Relaxed structures from a DFT study of the aqueous equilibrium [In(OH)2(H2O)4]⁺ ⇌ [In(OH)3(H2O)3] + H⁺

They can include metastable forms and fragments. Learned potentials proposed many of the starting structures.

A dissolved species (10 H, 1 In and 6 O atoms, charge +1, singlet), relaxed in B3LYP-D4 in a continuum of water:
17
pbc="F F F"
In -0.079 0.04 -0.158
O -0.316 -1.042 -2.181
O -1.884 -0.678 0.5
O 1.651 0.811 -0.943
O 0.218 1.237 1.808
O 1.048 -1.806 0.678
O -1.302 1.784 -1.048
H -0.916 -1.806 -2.146
H 0.514 -1.379 -2.557
H -1.748 -1.509 0.98
H 2.114 1.327 -0.266
H -0.251 0.856 2.57
H 1.145 1.322 2.089
H 1.982 -1.632 0.883
H 0.666 -2.173 1.494
H -0.78 2.59 -1.197
H -2.061 2.06 -0.507

A dissolved species (8 H, 1 In and 5 O atoms, charge +1, singlet), relaxed in B3LYP-D4 in a continuum of water:
14
pbc="F F F"
In -0.07 -0.212 -0.479
O 0.487 0.657 1.506
O 1.596 -0.253 -1.641
O 0.336 -2.23 0.516
O -0.395 1.952 -1.153
O -2.045 -0.688 -0.511
H -2.544 0.025 -0.94
H 2.023 -1.121 -1.568
H -1.052 2.452 -0.64
H -0.311 -2.478 1.198
H 0.174 1.567 1.651
H 0.182 0.142 2.273
H 0.41 2.498 -1.153
H 1.208 -2.312 0.939

A dissolved species (10 H, 1 In and 6 O atoms, charge +1, singlet), relaxed in B3LYP-D4 in a continuum of water:
17
pbc="F F F"
In -0.166 0.06 0.026
O 0.758 -2.06 0.209
O 1.851 0.998 -0.639
O -0.713 -0.294 -1.918
O 0.255 0.456 1.994
O -2.174 -0.774 0.793
O -1.214 2.101 -0.213
H 1.149 -2.406 -0.612
H 1.457 -2.129 0.881
H 2.138 0.698 -1.518
H 2.597 0.811 -0.043
H -0.277 -1.1 -2.234
H 1.064 0.986 2.052
H -2.141 -1.131 1.697
H -2.546 -1.485 0.245
H -0.876 2.788 0.385
H -1.164 2.481 -1.106

A dissolved species (10 H, 1 In and 6 O atoms, charge +1, singlet), relaxed in B3LYP-D4 in a continuum of water:
17
pbc="F F F"
In 0.002 0.126 -0.057
O 1.968 -0.994 0.455
O 0.909 2.241 -0.114
O -0.344 0.473 1.935
O 0.461 0.02 -2.053
O -2.058 1.046 -0.571
O -1.03 -1.954 -0.065
H 2.364 -0.734 1.303
H 2.669 -0.88 -0.209
H 1.319 2.523 0.721
H 1.586 2.371 -0.798
H -0.57 -0.362 2.371
H 0.21 -0.852 -2.394
H -2.448 0.706 -1.394
H -2.735 0.917 0.114
H -0.464 -2.664 0.285
H -1.84 -1.983 0.472

A dissolved species (12 H, 1 In and 7 O atoms, charge +1, singlet), relaxed in B3LYP-D4 in a continuum of water:
20
pbc="F F F"
In 0.131 -0.074 -0.098
O 1.173 -1.954 -1.079
O 0.848 1.041 -1.655
O 0.421 1.777 1.398
O -0.664 -1.275 1.358
O 2.335 -0.299 0.844
O -1.888 1.338 -0.046
O -1.393 -1.121 -1.658
H -0.927 -0.726 2.112
H -2.089 1.697 -0.926
H 0.529 -2.623 -1.362
H 0.819 1.978 -1.411
H 2.843 0.529 0.809
H -2.236 -1.351 -1.234
H 0.764 1.536 2.274
H 2.306 -0.536 1.786
H -1.633 -0.514 -2.377
H -2.675 0.824 0.2
H -0.456 2.165 1.556
H 1.793 -2.412 -0.489

A dissolved species (10 H, 1 In and 6 O atoms, charge +1, singlet), relaxed in B3LYP-D4 in a continuum of water:
17
pbc="F F F"
In 0.035 -0.466 -0.479
O -1.413 0.923 -1.585
O 1.429 -1.428 1.068
O 1.439 -0.578 -1.993
O 0.967 1.524 0.224
O -1.062 -2.198 -0.75
O -1.32 0.034 1.31
H -1.935 1.509 -1.01
H -0.979 1.507 -2.23
H 1.226 -1.216 1.995
H 2.368 -1.206 0.947
H 2.001 0.212 -1.98
H 1.536 1.427 1.007
H 0.318 2.209 0.46
H -2.009 -1.992 -0.73
H -1.72 -0.76 1.705
H -0.879 0.498 2.042

A dissolved species with 12 outer waters (34 H, 1 In and 18 O atoms, charge +1, singlet), relaxed in B3LYP-D4 in a continuum of water:
53
pbc="F F F"
In -0.371 0.881 -0.625
O -0.593 -0.358 -2.45
O -2.255 0.44 0.226
O 1.467 1.619 -1.377
O -0.007 2.193 1.22
O 0.595 -0.868 0.389
O -1.442 2.464 -1.844
H -1.479 -0.791 -2.609
H 0.097 -1.071 -2.547
H -2.169 0.486 1.195
H 1.981 1.959 -0.624
H -0.451 1.77 1.998
H 0.966 2.201 1.413
H 1.568 -0.767 0.569
H 0.176 -1.185 1.231
H -0.83 3.201 -2.091
H -2.226 2.82 -1.358
O 4.853 -2.366 1.912
H 4.424 -3.232 1.994
H 5.084 -2.123 2.823
O 3.238 -0.494 0.7
H 3.815 -1.171 1.128
H 3.453 -0.489 -0.261
O 3.174 -0.266 -2.031
H 3.848 0.064 -2.644
H 2.529 0.495 -1.872
O -1.431 0.789 3.038
H -1.721 1.021 3.932
H -1.121 -0.149 3.074
O 1.373 -2.163 -2.75
H 2.116 -1.55 -2.516
H 1.357 -2.823 -2.04
O -2.971 -1.506 -2.882
H -2.878 -2.376 -3.3
H -3.282 -1.689 -1.959
O -3.61 -1.72 -0.245
H -3.102 -0.861 -0.049
H -4.544 -1.513 -0.088
O 2.685 2.089 1.334
H 2.999 1.156 1.236
H 3.283 2.518 1.963
O -2.595 -3.312 1.734
H -3.022 -2.77 1.021
H -3.294 -3.469 2.387
O 0.722 3.902 -2.572
H 1.007 4.641 -2.014
H 1.121 3.086 -2.153
O -3.672 2.655 -0.321
H -3.658 3.226 0.462
H -3.234 1.804 -0.032
O -0.596 -1.76 2.648
H -0.038 -2.268 3.257
H -1.335 -2.369 2.371

A dissolved species with 12 outer waters (34 H, 1 In and 18 O atoms, charge +1, singlet), relaxed in B3LYP-D4 in a continuum of water:
53
pbc="F F F"
In 0.219 0.203 0.066
O -0.173 -0.831 -1.861
O -1.481 -0.549 1.06
O 1.872 1.046 -0.969
O 0.878 1.398 1.863
O 1.382 -1.574 0.829
O -1.05 1.944 -0.576
H -1.081 -1.193 -2.074
H 0.494 -1.529 -2.106
H -1.219 -1.28 1.642
H 2.409 1.575 -0.358
H 0.552 1.059 2.734
H 1.872 1.439 1.919
H 2.359 -1.425 0.904
H 1.049 -1.818 1.734
H -0.629 2.345 -1.379
H -2.002 1.768 -0.803
O 3.601 -0.711 -1.828
H 4.204 -0.314 -2.474
H 2.939 0.01 -1.566
O -3.625 1.467 -1.221
H -3.833 0.602 -0.779
H -4.274 2.107 -0.891
O 3.559 1.487 1.765
H 3.848 0.581 1.502
H 4.054 1.698 2.57
O -2.592 -1.711 -2.549
H -2.87 -0.952 -3.112
H -3.109 -1.594 -1.72
O -2.56 1.08 2.87
H -2.189 0.517 2.128
H -2.506 1.992 2.546
O 0.603 2.767 -2.569
H 0.439 2.347 -3.427
H 1.188 2.126 -2.071
O 0.163 -2.087 3.168
H 0.487 -2.734 3.812
H 0.051 -1.241 3.662
O -3.74 -0.996 -0.153
H -2.883 -0.887 0.372
H -4.4 -1.362 0.453
O -3.36 0.646 -3.847
H -3.482 1.068 -2.965
H -2.595 1.096 -4.237
O -0.259 0.443 4.143
H -1.165 0.738 3.862
H -0.096 0.825 5.019
O 4.045 -1.043 0.81
H 4.102 -0.987 -0.178
H 4.709 -1.689 1.093
O 1.755 -2.575 -2.552
H 1.825 -3.315 -1.929
H 2.514 -1.978 -2.331

A dissolved species with 12 outer waters (36 H, 1 In and 19 O atoms, charge +1, singlet), relaxed in B3LYP-D4 in a continuum of water:
56
pbc="F F F"
In -0.161 0.265 -0.292
O 0.653 -1.82 -0.828
O 0.354 1.276 -2.053
O 0.175 2.278 0.896
O -0.879 -0.674 1.426
O 2.049 0.246 0.401
O -2.309 1.504 -0.377
O -1.659 -0.927 -1.79
H -1.515 -0.098 1.903
H -2.406 1.776 -1.322
H 0.618 -2.06 -1.788
H 0.807 2.096 -1.804
H 2.779 0.165 -0.259
H -2.117 -1.575 -1.204
H 0.773 2.15 1.67
H 2.343 0.813 1.141
H -2.361 -0.374 -2.165
H -3.069 0.908 -0.168
H -0.634 2.712 1.248
H 1.559 -2.093 -0.529
O 1.973 1.55 2.816
H 1.646 0.697 3.197
H 2.441 2.022 3.52
O 0.975 -0.928 3.283
H 0.254 -0.876 2.578
H 0.536 -1.22 4.096
O 0.847 -2.429 -3.491
H 1.303 -1.569 -3.665
H 0.006 -2.37 -3.968
O -2.643 -2.33 0.336
H -1.932 -1.844 0.851
H -2.633 -3.254 0.625
O 3.209 -2.35 2.55
H 3.955 -1.81 2.852
H 2.403 -1.844 2.822
O 3.904 -0.293 -1.506
H 3.365 -0.168 -2.329
H 4.715 0.222 -1.628
O -2.028 2.015 -3.043
H -1.087 1.792 -2.794
H -2.009 2.938 -3.333
O -4.276 -0.171 0.552
H -3.891 -1.075 0.46
H -5.201 -0.232 0.271
O 3.157 -2.682 -0.192
H 3.614 -1.924 -0.611
H 3.234 -2.533 0.781
O 2.108 -0.016 -3.525
H 2.299 0.49 -4.329
H 1.424 0.515 -3.008
O -2.29 3.248 1.667
H -2.5 2.797 0.814
H -2.615 4.157 1.592
O -2.936 0.755 2.857
H -3.556 0.458 2.157
H -2.771 1.693 2.638

A dissolved species with 12 outer waters (36 H, 1 In and 19 O atoms, charge +1, singlet), relaxed in B3LYP-D4 in a continuum of water:
56
pbc="F F F"
In 0.172 -0.018 -0.497
O 1.209 -1.939 -1.501
O 1.261 1.168 -1.838
O 0.344 1.447 1.268
O -0.974 -1.34 0.62
O 2.3 -0.576 0.49
O -1.579 1.642 -0.678
O -1.148 -0.647 -2.412
H -1.425 -0.911 1.378
H -1.096 2.473 -0.903
H 0.792 -2.826 -1.342
H 2.182 1.238 -1.531
H 2.898 0.208 0.446
H -1.513 -1.546 -2.236
H 0.484 1.054 2.17
H 2.291 -0.92 1.414
H -0.526 -0.684 -3.178
H -2.223 1.511 -1.417
H 0.979 2.193 1.163
H 2.012 -1.931 -0.95
O 0.063 -4.367 -0.947
H 0.176 -4.239 0.021
H -0.85 -4.043 -1.108
O 3.701 1.657 -0.122
H 3.228 2.452 0.22
H 4.645 1.82 0.021
O 0.262 3.563 -1.421
H 0.696 2.702 -1.712
H 0.196 4.124 -2.208
O -3.072 1.989 1.619
H -2.525 1.915 0.8
H -2.797 2.822 2.031
O 0.228 -3.425 1.696
H -0.405 -3.848 2.295
H -0.255 -2.628 1.309
O 0.433 0.318 3.708
H 0.979 -0.485 3.55
H -0.501 0.034 3.589
O 1.958 3.602 0.689
H 2.024 4.389 1.25
H 1.379 3.84 -0.076
O 2.011 -1.807 2.919
H 2.731 -2.253 3.388
H 1.417 -2.52 2.565
O -2.222 -2.831 -1.18
H -3.18 -2.931 -1.08
H -1.904 -2.28 -0.406
O 0.864 -0.093 -4.172
H 1.113 0.448 -3.371
H 0.593 0.551 -4.843
O -3.184 1.114 -2.835
H -4.046 0.728 -2.615
H -2.558 0.353 -2.863
O -2.172 -0.21 2.924
H -2.902 -0.669 3.365
H -2.561 0.616 2.534
